Relaxed point defects in CaTa2O4 (Pmm2)

Each is one defect in a periodic cell, named by the atoms that it adds and removes. Nearby atoms may have rearranged, and its site needn't be the most stable one. Unless it was free, the lattice is the bulk crystal's, which may come from another functional.

One Ta vacancy (Ca8O32Ta15, charge +1), loosely relaxed in r2SCAN:
55
Lattice="-5.8134 -5.9931 5.0287 5.8134 -5.9931 5.0287 -5.8134 5.9931 5.0287" pbc="T T T"
O 0.001 -1.678 1.588
Ca -2.864 0.022 3.197
O -4.21 -4.328 4.118
O -4.21 -1.661 4.117
O -4.351 1.656 4.14
O -4.351 4.341 4.14
O -1.422 -4.33 4.165
O 1.424 -4.33 4.167
O -1.423 -1.659 4.166
O 1.424 -1.66 4.167
Ta -2.871 -2.995 4.946
Ta 2.872 -2.994 4.946
Ta 0.001 -2.995 5.006
Ta -2.933 2.998 5.028
Ca -5.809 -5.711 5.15
Ca -5.809 -0.276 5.149
Ca 0.005 -6.006 5.219
O -5.813 1.682 6.616
O -2.924 -7.704 6.688
O 2.925 -7.704 6.688
O -3.016 -4.251 6.654
O 0 -4.28 6.672
O 3.018 -4.251 6.654
O -3.016 -1.738 6.654
O 0 -1.71 6.672
O -2.924 1.714 6.688
O 0 -7.72 6.82
O -5.812 -4.294 6.903
O -5.812 -1.696 6.902
Ta -1.477 -2.994 7.495
Ta 1.479 -2.994 7.496
Ta -7.215 2.999 7.483
Ta -4.409 2.999 7.483
Ta -1.549 -8.988 7.563
Ta 1.551 -8.988 7.562
Ta -7.181 -2.995 7.638
Ta -4.443 -2.995 7.638
Ca -2.946 -5.971 8.226
Ca -8.677 -0.018 8.226
Ca -2.947 -0.019 8.226
O -1.601 -10.32 9.146
O -1.601 -7.656 9.146
O -1.46 -4.337 9.167
O -1.461 -1.653 9.168
O -7.26 -4.322 9.285
O -4.365 -4.323 9.285
O -7.26 -1.668 9.286
O -4.366 -1.667 9.285
Ta 0 -2.994 9.99
Ta -2.879 -2.995 10.058
Ca -5.808 -5.977 10.248
Ta -5.813 -2.995 10.155
O -2.796 -7.731 11.683
O -2.888 -4.278 11.717
O -5.813 -4.264 11.848

One Ta vacancy (Ca8O32Ta15, charge -1), loosely relaxed in r2SCAN:
55
Lattice="-5.8134 -5.9931 5.0287 5.8134 -5.9931 5.0287 -5.8134 5.9931 5.0287" pbc="T T T"
O 0 -1.676 1.612
Ca -2.859 0.019 3.216
O -4.238 -4.346 4.081
O -4.238 -1.642 4.081
O -1.427 -4.347 4.179
O 1.43 -4.344 4.18
O -1.427 -1.642 4.18
O 1.429 -1.645 4.18
O -4.356 1.651 4.166
O -4.356 4.346 4.166
Ta -2.918 -2.995 5.026
Ta 0 -2.995 5.004
Ta -2.922 2.999 5.026
Ca -5.812 -5.676 5.124
Ca -5.811 -0.312 5.125
Ca 0.002 -6.002 5.203
O -5.813 1.68 6.641
O -2.928 -7.702 6.69
O 2.93 -7.7 6.688
O -2.92 -4.3 6.68
O 0.002 -4.288 6.679
O 2.929 -4.297 6.676
O -2.92 -1.689 6.68
O 0.002 -1.702 6.679
O -2.928 1.713 6.69
O -0.001 -7.721 6.787
O -5.817 -4.286 6.849
O -5.817 -1.704 6.849
Ta -4.417 -2.995 7.543
Ta -1.459 -2.995 7.513
Ta 1.465 -2.995 7.513
Ta -7.226 2.999 7.509
Ta -4.399 2.998 7.509
Ta -1.548 -8.988 7.568
Ta 1.55 -8.988 7.566
Ta -7.199 -2.995 7.554
Ca -2.951 -5.972 8.247
Ca -8.673 -0.015 8.245
Ca -2.951 -0.017 8.247
O -1.578 -10.341 9.111
O -1.578 -7.634 9.112
O -1.454 -4.342 9.194
O -1.454 -1.647 9.194
O -7.265 -4.344 9.274
O -4.361 -4.345 9.271
O -7.265 -1.646 9.274
O -4.361 -1.644 9.27
Ta 0 -2.995 10.019
Ta -2.903 -8.988 10.053
Ta -5.812 -2.995 10.105
Ta -2.89 -2.995 10.052
Ca -5.811 -5.98 10.231
O -2.885 -7.686 11.706
O -2.883 -4.282 11.717
O -5.814 -4.262 11.815

One Ta vacancy (Ca8O32Ta15, charge -3), loosely relaxed in r2SCAN:
55
Lattice="-5.8134 -5.9931 5.0287 5.8134 -5.9931 5.0287 -5.8134 5.9931 5.0287" pbc="T T T"
O -0.002 -1.683 1.623
Ca -2.877 0.004 3.221
O -4.235 -4.361 4.123
O -4.234 -1.627 4.123
O -1.425 -4.355 4.177
O 1.43 -4.356 4.177
O -1.425 -1.635 4.178
O 1.429 -1.634 4.177
O -4.36 1.648 4.177
O -4.361 4.348 4.177
Ta -2.938 -2.995 5.024
Ta 0.003 -2.995 5.006
Ca -5.813 -5.641 5.139
Ca -5.812 -0.346 5.14
Ca 0.002 -5.998 5.153
O -2.922 -7.671 6.69
O 0.001 -7.675 6.7
O 2.922 -7.671 6.691
O -2.897 -4.312 6.699
O 0.001 -4.3 6.674
O 2.9 -4.311 6.696
O -2.897 -1.677 6.699
O 0.001 -1.69 6.675
O -5.815 1.686 6.651
O -2.922 1.682 6.69
O -5.812 -4.314 6.878
O -5.812 -1.676 6.877
Ta -7.226 -2.995 7.512
Ta -4.396 -2.995 7.512
Ta -1.451 -2.995 7.522
Ta 1.455 -2.995 7.523
Ta -7.255 2.998 7.511
Ta -4.371 2.998 7.511
Ta -1.444 -8.988 7.567
Ta 1.446 -8.988 7.57
Ca -2.935 -5.99 8.251
Ca -8.691 -0.001 8.25
Ca -2.935 0 8.251
O -1.573 -10.354 9.148
O -1.574 -7.621 9.149
O -7.275 -4.351 9.25
O -4.35 -4.351 9.249
O -1.453 -4.345 9.204
O -7.275 -1.638 9.25
O -4.35 -1.638 9.248
O -1.453 -1.644 9.205
Ta 0 -2.995 10.032
Ta -2.874 -8.987 10.053
Ta -8.72 -2.995 10.073
Ta -5.812 -2.995 10.075
Ta -2.903 -2.995 10.073
Ca -5.812 -5.985 10.182
O -2.914 -7.671 11.726
O -5.812 -4.308 11.728
O -2.892 -4.311 11.72

One Ta vacancy (Ca8O32Ta15, charge -5), loosely relaxed in r2SCAN:
55
Lattice="-5.8134 -5.9931 5.0287 5.8134 -5.9931 5.0287 -5.8134 5.9931 5.0287" pbc="T T T"
O -0.002 -1.686 1.618
Ca -2.851 0.005 3.219
O -4.21 -4.435 4.112
O 4.214 -4.437 4.107
O -4.21 -1.553 4.112
O -1.409 -4.385 4.16
O 1.412 -4.383 4.159
O -1.409 -1.605 4.161
O 1.412 -1.606 4.159
O -4.36 1.649 4.177
O -4.36 4.348 4.176
Ta -2.96 -2.994 5.033
Ta 0.003 -2.995 4.988
Ca 0.005 -5.998 5.141
Ca -5.815 -5.598 5.14
Ca -5.814 -0.39 5.141
O -5.815 1.69 6.646
O -2.936 -7.659 6.685
O 0 -7.667 6.682
O 2.934 -7.661 6.688
O -2.88 -4.315 6.708
O 0.001 -4.301 6.668
O 2.883 -4.315 6.707
O -2.881 -1.675 6.708
O 0.001 -1.688 6.668
O -2.936 1.671 6.685
O -5.808 -4.403 6.935
O -5.808 -1.588 6.935
Ta -7.226 -2.995 7.497
Ta -4.397 -2.995 7.5
Ta -1.451 -2.995 7.522
Ta 1.455 -2.995 7.523
Ta -7.259 2.998 7.514
Ta -4.367 2.998 7.513
Ta -1.416 -8.988 7.583
Ta 1.416 -8.988 7.586
Ca -2.962 -5.99 8.244
Ca -8.665 -0.002 8.248
Ca -2.962 0 8.244
O -1.6 -7.545 9.137
O -1.454 -4.343 9.204
O -1.454 -1.646 9.205
O -7.274 -4.366 9.267
O -4.349 -4.366 9.266
O -7.275 -1.622 9.267
O -4.349 -1.622 9.266
Ta 0.001 -2.995 10.033
Ta -2.849 -8.988 10.063
Ta -8.716 -2.995 10.077
Ta -5.812 -2.995 10.064
Ta -2.908 -2.994 10.078
Ca -5.808 -5.984 10.17
O -2.931 -7.668 11.736
O -5.813 -4.315 11.711
O -2.88 -4.321 11.717

One Ta vacancy (Ca8O32Ta15, charge -2, atomic moments summing to 0.7 μB), loosely relaxed in r2SCAN:
55
Lattice="-5.8134 -5.9931 5.0287 5.8134 -5.9931 5.0287 -5.8134 5.9931 5.0287" pbc="T T T"
O 0 -1.681 1.617
Ca -2.871 0.01 3.215
O -4.232 -4.365 4.117
O 4.227 -4.376 4.113
O -4.232 -1.623 4.117
O -1.425 -4.349 4.174
O 1.431 -4.345 4.174
O -1.425 -1.64 4.175
O 1.43 -1.644 4.174
O -4.354 1.651 4.171
O -4.355 4.346 4.171
Ta -2.926 -2.995 5.007
Ta 0.002 -2.995 5.005
Ta -2.911 2.999 5.04
Ca -5.815 -5.668 5.133
Ca -5.814 -0.32 5.133
Ca 0.003 -5.998 5.169
O -5.813 1.685 6.645
O -2.914 -7.69 6.698
O -0.001 -7.684 6.725
O 2.916 -7.687 6.698
O -2.916 -4.298 6.687
O 0.003 -4.295 6.674
O 2.926 -4.294 6.684
O -2.917 -1.691 6.688
O 0.003 -1.695 6.674
O -2.913 1.701 6.698
O -5.816 -4.315 6.873
O -5.817 -1.675 6.873
Ta -7.206 -2.995 7.542
Ta -4.412 -2.995 7.533
Ta -1.452 -2.995 7.521
Ta 1.458 -2.995 7.521
Ta -7.242 2.999 7.507
Ta -4.382 2.999 7.506
Ta -1.462 -8.988 7.577
Ta 1.465 -8.988 7.579
Ca -2.944 -5.979 8.245
Ca -8.685 -0.006 8.244
Ca -2.944 -0.01 8.245
O -1.587 -7.606 9.143
O -1.456 -4.341 9.2
O -1.457 -1.648 9.201
O -7.266 -4.344 9.257
O -4.356 -4.346 9.257
O -7.267 -1.645 9.257
O -4.357 -1.643 9.256
Ta -2.886 -8.988 10.032
Ta 0 -2.995 10.025
Ta -5.81 -2.995 10.091
Ta -2.9 -2.995 10.071
Ca -5.811 -5.985 10.198
O -2.888 -7.688 11.713
O -2.897 -4.296 11.727
O -5.814 -4.299 11.753

One Ta vacancy (Ca8O32Ta15, charge -4, atomic moments summing to 0.7 μB), loosely relaxed in r2SCAN:
55
Lattice="-5.8134 -5.9931 5.0287 5.8134 -5.9931 5.0287 -5.8134 5.9931 5.0287" pbc="T T T"
O -0.002 -1.684 1.623
Ca -2.867 0.003 3.221
O -4.227 -4.397 4.117
O 4.232 -4.396 4.114
O -4.227 -1.591 4.117
O -1.419 -4.369 4.171
O 1.423 -4.368 4.17
O -1.419 -1.621 4.172
O 1.422 -1.621 4.17
O -4.36 1.648 4.179
O -4.361 4.349 4.178
Ta -2.95 -2.995 5.033
Ta 0.003 -2.995 4.997
Ca 0.003 -5.997 5.146
Ca -5.813 -5.626 5.138
Ca -5.813 -0.363 5.139
O -2.928 -7.667 6.688
O 0 -7.67 6.687
O 2.927 -7.668 6.689
O -2.884 -4.315 6.704
O 0.001 -4.3 6.672
O 2.888 -4.315 6.703
O -2.885 -1.674 6.704
O 0.001 -1.689 6.672
O -5.815 1.688 6.651
O -2.927 1.678 6.688
O -5.811 -4.354 6.898
O -5.811 -1.636 6.897
Ta -7.229 -2.995 7.501
Ta -4.393 -2.995 7.502
Ta -1.451 -2.995 7.525
Ta 1.455 -2.995 7.525
Ta -7.257 2.999 7.515
Ta -4.369 2.999 7.514
Ta -1.429 -8.988 7.574
Ta 1.43 -8.988 7.577
Ca -2.946 -5.991 8.25
Ca -2.945 0.002 8.25
Ca -8.681 0.001 8.25
O -1.582 -7.586 9.144
O -1.452 -4.345 9.206
O -1.453 -1.644 9.207
O -7.274 -4.359 9.256
O -4.349 -4.36 9.255
O -7.275 -1.63 9.256
O -4.35 -1.63 9.254
Ta 0 -2.995 10.034
Ta -2.861 -8.988 10.062
Ta -8.718 -2.994 10.074
Ta -5.812 -2.995 10.066
Ta -2.906 -2.995 10.074
Ca -5.81 -5.985 10.175
O -2.925 -7.668 11.732
O -5.813 -4.312 11.716
O -2.887 -4.314 11.718

One O vacancy (Ca8O31Ta16, charge -2), loosely relaxed in r2SCAN:
55
Lattice="-5.8134 -5.9931 5.0287 5.8134 -5.9931 5.0287 -5.8134 5.9931 5.0287" pbc="T T T"
O -0.002 -1.698 1.674
Ca -2.892 -0.002 3.233
O -4.371 -4.359 4.15
O -1.462 -4.358 4.191
O 1.456 -4.356 4.189
O -1.451 -1.664 4.195
O 1.443 -1.663 4.191
O -4.31 -1.603 4.165
O -4.366 1.656 4.193
O -4.359 4.359 4.187
Ta -2.953 -3.005 5.049
Ta -0.004 -3.008 5.027
Ca -5.81 -0.016 5.137
Ca 0 0 5.13
Ca 0.005 -5.999 5.158
Ca -5.815 -5.87 5.29
O -2.922 -7.677 6.702
O 0 -7.675 6.686
O 2.924 -7.676 6.704
O -2.908 -4.33 6.717
O 0.001 -4.302 6.687
O 2.912 -4.329 6.708
O -5.814 -1.707 6.69
O -2.913 -1.693 6.681
O 0.001 -1.7 6.674
O -5.814 1.685 6.676
O -2.913 1.687 6.701
Ta -7.207 -3.062 7.54
Ta -1.453 -2.994 7.532
Ta 1.456 -2.995 7.53
Ta -7.258 2.987 7.535
Ta -4.37 2.988 7.533
Ta -4.414 -3.055 7.555
Ca -2.934 -5.992 8.267
Ca -8.741 -0.016 8.25
Ca -2.889 -0.018 8.253
O -1.453 -10.346 9.176
O -1.506 -7.596 9.196
O -1.444 -4.34 9.223
O -7.259 -1.645 9.219
O -4.362 -1.64 9.224
O -1.451 -1.631 9.216
O -7.283 -4.36 9.276
O -4.338 -4.357 9.283
Ta -0.004 -8.953 10.003
Ta 0.002 -2.976 10.048
Ta -2.873 -8.996 10.071
Ta -8.721 -2.991 10.071
Ta -5.809 -2.997 10.061
Ta -2.901 -2.99 10.077
O -2.898 -7.69 11.713
O -5.812 -4.299 11.717
O -2.898 -4.308 11.731
Ta -7.261 -2.988 12.555
Ta -4.363 -2.989 12.557

One O vacancy (Ca8O31Ta16, charge -4), loosely relaxed in r2SCAN:
55
Lattice="-5.8134 -5.9931 5.0287 5.8134 -5.9931 5.0287 -5.8134 5.9931 5.0287" pbc="T T T"
O 0.046 -1.706 1.662
Ta -1.46 -2.964 2.537
Ca -2.905 -0.096 3.348
O -4.447 -4.401 4.09
O -1.367 -4.403 4.089
O -4.576 -1.501 4.075
O -1.235 -1.502 4.08
O 1.456 -4.368 4.192
O 1.504 -1.661 4.161
O -4.36 1.652 4.201
O -4.344 4.333 4.205
Ta -0.001 -2.98 5.009
Ta 2.909 -3.003 5.031
Ta -5.812 3.006 5.03
Ta -2.904 2.971 5.053
Ca -5.647 -5.953 5.271
Ca -0.154 -5.954 5.26
Ta -2.907 -3.606 5.422
O -2.906 -7.758 6.719
O -0.048 -7.699 6.688
O 2.908 -7.652 6.712
O -5.937 -4.271 6.712
O 0.126 -4.274 6.714
O 2.908 -4.306 6.726
O -2.902 -1.771 6.688
O -5.855 -1.667 6.668
O 0.046 -1.666 6.669
O -2.907 1.636 6.712
O -5.823 1.691 6.68
Ta -7.282 -2.978 7.536
Ta -4.398 -2.987 7.52
Ta -1.405 -2.985 7.524
Ta 1.475 -2.978 7.537
Ta -4.365 2.961 7.542
Ta 1.461 -8.957 7.563
Ca -2.902 -5.798 7.878
Ca -2.903 -0.07 8.285
Ca -8.72 0.008 8.308
O -1.455 -10.36 9.219
O -1.501 -7.656 9.189
O -7.264 -4.342 9.227
O -4.368 -4.325 9.21
O -1.441 -4.326 9.212
O -7.281 -1.658 9.233
O -4.365 -1.592 9.287
O -1.444 -1.594 9.287
Ta 0.004 -8.972 10.035
Ca -5.703 -5.998 10.138
Ca -0.099 -5.997 10.136
Ta -5.813 -2.986 10.056
Ta -2.904 -2.972 10.072
O -2.904 -7.647 11.723
O -5.805 -4.302 11.707
O -2.907 -4.289 11.734
Ta -7.26 -3.032 12.569

One O vacancy (Ca8O31Ta16, charge -3, atomic moments summing to 0.6 μB), loosely relaxed in r2SCAN:
55
Lattice="-5.8134 -5.9931 5.0287 5.8134 -5.9931 5.0287 -5.8134 5.9931 5.0287" pbc="T T T"
O 0.022 -1.706 1.665
Ta -1.457 -2.987 2.534
Ca -2.904 -0.073 3.302
O -4.446 -4.404 4.117
O -1.368 -4.408 4.121
O -4.49 -1.563 4.118
O -1.315 -1.558 4.117
O 1.466 -4.359 4.19
O 1.489 -1.644 4.162
O -4.354 1.655 4.198
O -4.351 4.347 4.208
Ta 0.008 -2.981 5.013
Ta -5.812 3.002 5.029
Ca -5.86 -0.008 5.12
Ta -2.905 2.986 5.05
Ca -5.72 -5.964 5.24
Ca -0.071 -5.966 5.226
Ta -2.909 -3.422 5.339
O -2.906 -7.72 6.711
O -0.024 -7.697 6.692
O 2.909 -7.679 6.711
O -5.929 -4.278 6.702
O 0.111 -4.279 6.704
O 2.907 -4.295 6.72
O -2.908 -1.771 6.69
O -5.852 -1.67 6.674
O 0.043 -1.667 6.673
O -5.814 1.691 6.683
O -2.906 1.658 6.711
Ta -7.28 -2.974 7.536
Ta -4.407 -3.008 7.513
Ta -1.402 -3 7.515
Ta 1.47 -2.974 7.537
Ta -4.366 2.978 7.538
Ta 1.459 -8.98 7.561
Ca -2.899 -5.835 8.006
Ca -2.902 -0.061 8.27
Ca -8.721 0.015 8.288
O -1.465 -10.351 9.216
O -1.487 -7.637 9.19
O -7.271 -4.337 9.225
O -4.378 -4.346 9.215
O -1.429 -4.346 9.214
O -7.273 -1.644 9.236
O -4.359 -1.616 9.272
O -1.45 -1.617 9.273
Ta -0.007 -8.975 10.038
Ta -2.905 -8.984 10.06
Ca -5.753 -6.001 10.149
Ta -5.812 -2.99 10.056
Ta -2.903 -2.994 10.065
O -2.906 -7.649 11.729
O -5.813 -4.301 11.71
O -2.906 -4.306 11.732
Ta -7.259 -3.015 12.565

One interstitial Ta atom (Ca8O32Ta17, charge +1), loosely relaxed in r2SCAN:
57
Lattice="-5.8134 -5.9931 5.0287 5.8134 -5.9931 5.0287 -5.8134 5.9931 5.0287" pbc="T T T"
O -0.021 -1.631 1.602
Ta -1.451 -2.917 2.456
Ta 1.416 -2.938 2.481
Ca -2.952 0.071 3.187
O -1.479 -4.231 4.122
O -1.39 -1.542 4.122
O -4.368 -4.343 4.193
O 1.405 -4.288 4.17
O -4.445 -1.567 4.156
O 1.418 -1.624 4.21
O -4.374 1.723 4.157
O -4.409 4.427 4.169
Ta 2.882 -2.984 5.02
Ta -0.006 -2.938 4.989
Ta -2.888 -2.795 4.957
Ca -5.74 0.06 5.168
Ca -0.119 0.058 5.197
Ca -0.206 -5.926 5.316
Ta -3.582 -4.939 6.133
O -5.744 -4.358 6.612
O -5.84 -1.668 6.632
O -2.963 -7.668 6.703
O -0.027 -7.668 6.702
O 2.884 -7.613 6.672
O 0.128 -4.187 6.659
O 2.906 -4.246 6.696
O -0.057 -1.675 6.67
O -2.931 -1.638 6.709
O -2.947 1.741 6.677
O -5.83 1.763 6.668
O -1.974 -5.291 6.946
Ta -1.492 -8.941 7.513
Ta 1.419 -8.935 7.506
Ta -1.473 -3.092 7.488
Ta -7.27 -2.963 7.516
Ta 1.445 -2.906 7.504
Ta -4.405 -2.914 7.577
Ca -8.7 0.028 8.16
Ca -3.059 0.055 8.214
Ca -2.891 -5.995 8.86
O -1.529 -1.677 9.131
O -1.496 -10.298 9.172
O -1.448 -7.652 9.243
O -7.3 -4.281 9.202
O -7.291 -1.601 9.186
O -4.433 -4.265 9.276
O -1.444 -4.285 9.303
O -4.394 -1.6 9.272
Ta -0.023 -8.962 10.02
Ta -0.016 -2.944 10.023
Ta -8.754 -2.933 10.056
Ta -5.859 -2.937 10.058
Ta -2.944 -2.942 10.067
Ca -0.368 -0.04 10.078
O -2.893 -7.638 11.679
O -5.849 -4.238 11.722
O -2.933 -4.238 11.709

One interstitial Ta atom (Ca8O32Ta17, charge +3), loosely relaxed in r2SCAN:
57
Lattice="-5.8134 -5.9931 5.0287 5.8134 -5.9931 5.0287 -5.8134 5.9931 5.0287" pbc="T T T"
O 0.014 -1.49 1.75
Ta -1.441 -2.932 2.54
Ta 1.446 -2.938 2.564
Ca -2.952 0.001 3.262
O -4.302 -4.383 4.133
O -4.302 4.387 4.134
O -1.418 -4.32 4.204
O 1.421 -4.319 4.218
O -1.476 -1.656 4.242
O -4.375 -1.707 4.253
O 1.473 -1.685 4.301
O -4.374 1.71 4.254
Ta -5.808 -3.108 5.032
Ca -0.032 0.001 5.014
Ta -5.809 3.111 5.032
Ta -2.906 -3.034 5.058
Ta -0.004 -2.99 5.068
Ta 2.915 -3.05 5.085
Ca 0.008 -5.991 5.281
Ca -5.678 0.001 5.281
Ta -4.56 -5.993 6.417
O -0.004 -7.707 6.745
O -3.013 -7.467 6.718
O -3.015 -4.517 6.718
O -0.003 -4.276 6.745
O -5.806 -1.808 6.706
O -2.941 -1.764 6.735
O -0.023 -1.663 6.725
O -5.805 1.81 6.705
O -2.94 1.769 6.735
O 2.889 -7.664 6.754
O -5.798 -4.501 6.778
O 2.89 -4.321 6.755
Ta -1.462 -8.951 7.567
Ta 1.458 -8.984 7.555
Ta -7.256 -3.059 7.569
Ta -4.366 -3.052 7.592
Ta -1.463 -3.033 7.568
Ta 1.46 -3 7.556
Ca -8.46 0.001 8.185
Ca -3.111 0.001 8.259
Ca -0.013 0.002 8.452
Ca -2.791 -5.992 8.767
O -1.501 -10.36 9.17
O -7.231 -1.67 9.234
O -4.393 -1.671 9.247
O -1.502 -1.623 9.17
O -1.404 -7.712 9.309
O -7.289 -4.334 9.271
O -4.34 -4.305 9.329
O -1.403 -4.273 9.307
Ta -8.719 -2.956 10.086
Ta -5.817 -3 10.098
Ta -2.899 -2.941 10.113
O -2.864 -7.736 11.747
O -2.864 -4.246 11.748
O -5.836 -4.328 11.754

One interstitial Ta atom (Ca8O32Ta17, charge +5), loosely relaxed in r2SCAN:
57
Lattice="-5.8134 -5.9931 5.0287 5.8134 -5.9931 5.0287 -5.8134 5.9931 5.0287" pbc="T T T"
O 0.13 -1.367 1.558
Ta -1.404 -2.924 2.484
Ta 1.48 -2.878 2.481
Ca -3.016 0.001 3.492
O -1.364 -4.331 4.115
O 1.489 -4.291 4.118
O -4.25 -4.606 4.241
O -4.347 -1.774 4.217
O -1.444 -1.674 4.196
O 1.487 -1.641 4.211
O -4.346 1.776 4.217
Ta -2.852 -3.092 5.003
Ta 0.039 -2.999 4.992
Ca 0.088 -5.993 5.163
Ca -5.73 0 5.248
Ca 4.186 -5.993 5.726
Ta -4.271 -5.993 5.799
O -5.682 -4.626 6.583
O -2.953 -4.61 6.647
O -5.755 -1.851 6.631
O -2.906 -1.83 6.642
O -2.906 1.832 6.642
O -5.755 1.852 6.631
O 0.059 -7.711 6.689
O 2.916 -7.625 6.732
O -2.953 -7.377 6.651
O 2.917 -4.36 6.732
O 0.059 -4.275 6.689
O 0.008 -1.743 6.66
Ta -1.402 -8.943 7.505
Ta -7.218 -3.068 7.513
Ta -4.333 -3.114 7.51
Ta -1.403 -3.043 7.505
Ta 1.484 -2.964 7.493
Ca -8.466 0.001 7.995
Ca -2.953 0 7.951
Ca -2.744 -5.993 8.646
O -1.499 -10.354 9.118
O -7.177 -1.661 9.145
O -4.325 -1.702 9.148
O -1.5 -1.632 9.119
O -1.355 -7.716 9.248
O -4.326 -4.35 9.241
O -7.257 -4.318 9.224
O -1.354 -4.269 9.247
O -10.064 -1.386 9.273
Ta 0.04 -9.143 10.003
Ta -2.876 -9.013 10.03
Ta -5.775 -2.994 10.021
Ta -2.876 -2.973 10.03
Ta -8.665 -2.899 10.032
Ta 0.039 -2.842 10.004
Ca -5.81 -5.993 10.225
O -2.826 -7.753 11.671
O -5.805 -4.25 11.689
O -2.826 -4.232 11.672
Ta -4.33 -3.029 12.522

One interstitial Ta atom (Ca8O32Ta17, charge -1), loosely relaxed in r2SCAN:
57
Lattice="-5.8134 -5.9931 5.0287 5.8134 -5.9931 5.0287 -5.8134 5.9931 5.0287" pbc="T T T"
O 0.097 -1.647 1.697
O -0.947 0.556 2.408
Ta -1.39 -2.939 2.545
Ta 1.488 -2.941 2.547
Ca -2.933 0.031 3.245
O -4.254 -4.396 4.202
O -1.381 -4.313 4.235
O 1.448 -4.307 4.231
O -4.313 -1.638 4.245
O -1.444 -1.646 4.235
O -4.35 1.727 4.243
O 1.511 -1.637 4.251
Ta -5.776 -3.06 5.07
Ta -2.875 -2.981 5.092
Ta 0.034 -2.944 5.065
Ta -5.768 3.105 5.054
Ca -5.754 0.003 5.212
Ca 0.042 -5.958 5.293
Ta -5.24 -5.41 6.486
O -2.854 -4.32 6.748
O 2.79 -4.281 6.722
O 0.027 -4.231 6.743
O -5.809 -1.759 6.73
O -2.864 -1.641 6.71
O 0.035 -1.572 6.704
O -5.766 1.762 6.707
O -2.899 1.754 6.743
O 0.052 -7.663 6.772
O 2.937 -7.664 6.775
O -2.868 -7.606 6.759
Ta 1.502 -8.98 7.587
Ta -1.42 -8.943 7.571
Ta -7.192 -3.166 7.569
Ta -4.327 -2.982 7.599
Ta -1.416 -2.945 7.571
Ta 1.481 -2.937 7.566
Ca -8.445 -0.009 8.244
Ca -3.079 0.021 8.285
Ca -2.83 -5.946 8.402
O -1.513 -10.325 9.144
O -10.085 -1.563 9.21
O -1.457 -1.582 9.209
O -1.432 -7.645 9.286
O -1.38 -4.267 9.277
O -7.178 -1.64 9.257
O -4.357 -1.597 9.329
O -7.305 -4.253 9.428
O -4.252 -4.261 9.371
Ca -5.808 -5.933 9.843
Ta -2.869 -8.996 10.108
Ta -5.764 -2.968 10.123
Ta -8.69 -2.918 10.127
Ta -2.846 -2.926 10.134
O -2.799 -7.716 11.77
O -5.773 -4.323 11.76
O -2.823 -4.262 11.778
Ca -5.815 -5.943 13.515

One interstitial Ta atom (Ca8O32Ta17, charge -3), loosely relaxed in r2SCAN:
57
Lattice="-5.8134 -5.9931 5.0287 5.8134 -5.9931 5.0287 -5.8134 5.9931 5.0287" pbc="T T T"
O 0.096 -1.639 1.688
Ta -1.398 -2.934 2.546
Ta 1.485 -2.935 2.548
O -0.975 0.53 2.484
Ca -2.951 0.036 3.266
O -4.222 -4.409 4.176
O -1.369 -4.317 4.226
O 1.446 -4.306 4.231
O -1.44 -1.64 4.237
O 1.513 -1.626 4.248
O -4.367 1.717 4.247
O -4.308 -1.633 4.253
Ta -5.744 -3.086 5.096
Ta -2.855 -2.982 5.087
Ta 0.042 -2.939 5.067
Ta -5.77 3.109 5.055
Ca -5.766 -0.011 5.219
Ca 0.025 -5.962 5.271
Ta -5.281 -5.328 6.487
O -2.769 -4.327 6.725
O 2.776 -4.3 6.718
O 0.035 -4.24 6.736
O -5.777 -1.767 6.732
O -2.846 -1.634 6.698
O 0.052 -1.549 6.695
O -5.778 1.76 6.705
O 0.038 -7.653 6.777
O 2.923 -7.655 6.778
O -2.865 -7.602 6.763
O -2.912 1.741 6.753
Ta -7.144 -3.188 7.543
Ta -1.425 -8.95 7.58
Ta 1.492 -8.981 7.591
Ta -4.306 -3.034 7.559
Ta -1.399 -2.94 7.567
Ta 1.492 -2.941 7.576
Ca -8.464 -0.016 8.254
Ca -3.089 0.008 8.286
Ca -2.831 -5.946 8.369
O -1.519 -10.343 9.148
O -10.11 -1.561 9.214
O -1.459 -1.568 9.214
O -1.446 -7.625 9.274
O -1.381 -4.266 9.271
O -7.192 -1.626 9.26
O -4.241 -4.262 9.373
O -4.373 -1.573 9.355
O -7.331 -4.265 9.474
Ca -5.814 -5.921 9.796
Ta -2.861 -8.992 10.125
Ta -5.785 -2.963 10.125
Ta -8.714 -2.915 10.132
Ta -2.85 -2.915 10.133
O -2.778 -7.712 11.789
O -5.767 -4.34 11.754
O -2.828 -4.265 11.766
Ca -5.81 -5.941 13.488

One interstitial Ta atom (Ca8O32Ta17, charge +2, atomic moments summing to 0.7 μB), loosely relaxed in r2SCAN:
57
Lattice="-5.8134 -5.9931 5.0287 5.8134 -5.9931 5.0287 -5.8134 5.9931 5.0287" pbc="T T T"
O 0.028 -1.588 1.701
Ta -1.442 -2.952 2.536
Ta 1.447 -2.973 2.562
Ca -2.928 0.001 3.253
O -4.313 -4.348 4.146
O -4.314 4.351 4.147
O -1.427 -4.319 4.215
O 1.423 -4.332 4.231
O -4.372 -1.678 4.239
O -1.464 -1.65 4.231
O -4.371 1.681 4.239
O 1.474 -1.694 4.291
Ta -5.81 -3.068 5.034
Ca -0.009 0.001 5.006
Ta -5.81 3.07 5.035
Ta -2.908 -3.01 5.062
Ta -0.003 -2.989 5.067
Ta 2.916 -3.04 5.087
Ca -0.011 -5.991 5.274
Ca -5.706 0.001 5.253
Ta -4.581 -5.992 6.445
O -0.009 -7.702 6.737
O 2.899 -7.667 6.748
O -2.999 -7.545 6.718
O -5.784 -4.402 6.729
O -3 -4.439 6.717
O -0.009 -4.281 6.737
O 2.9 -4.317 6.749
O -5.811 -1.767 6.71
O -2.929 -1.731 6.737
O -0.014 -1.657 6.73
O -2.929 1.735 6.738
O -5.811 1.769 6.709
Ta -1.462 -8.961 7.565
Ta 1.454 -8.975 7.558
Ta -7.256 -3.039 7.566
Ta -4.366 -3.017 7.59
Ta -1.463 -3.022 7.566
Ta 1.456 -3.008 7.557
Ca -8.509 0.002 8.256
Ca -3.094 0.001 8.279
Ca -0.005 0.002 8.516
Ca -2.801 -5.993 8.706
O -1.492 -10.35 9.184
O -7.241 -1.671 9.244
O -1.492 -1.633 9.185
O -1.41 -7.694 9.297
O -7.277 -4.341 9.259
O -4.339 -4.297 9.32
O -1.41 -4.29 9.296
O -4.391 -1.658 9.26
Ta -8.72 -2.98 10.091
Ta -5.817 -3.001 10.096
Ta -2.898 -2.951 10.115
O -2.878 -7.721 11.758
O -5.827 -4.334 11.758
O -2.878 -4.261 11.759
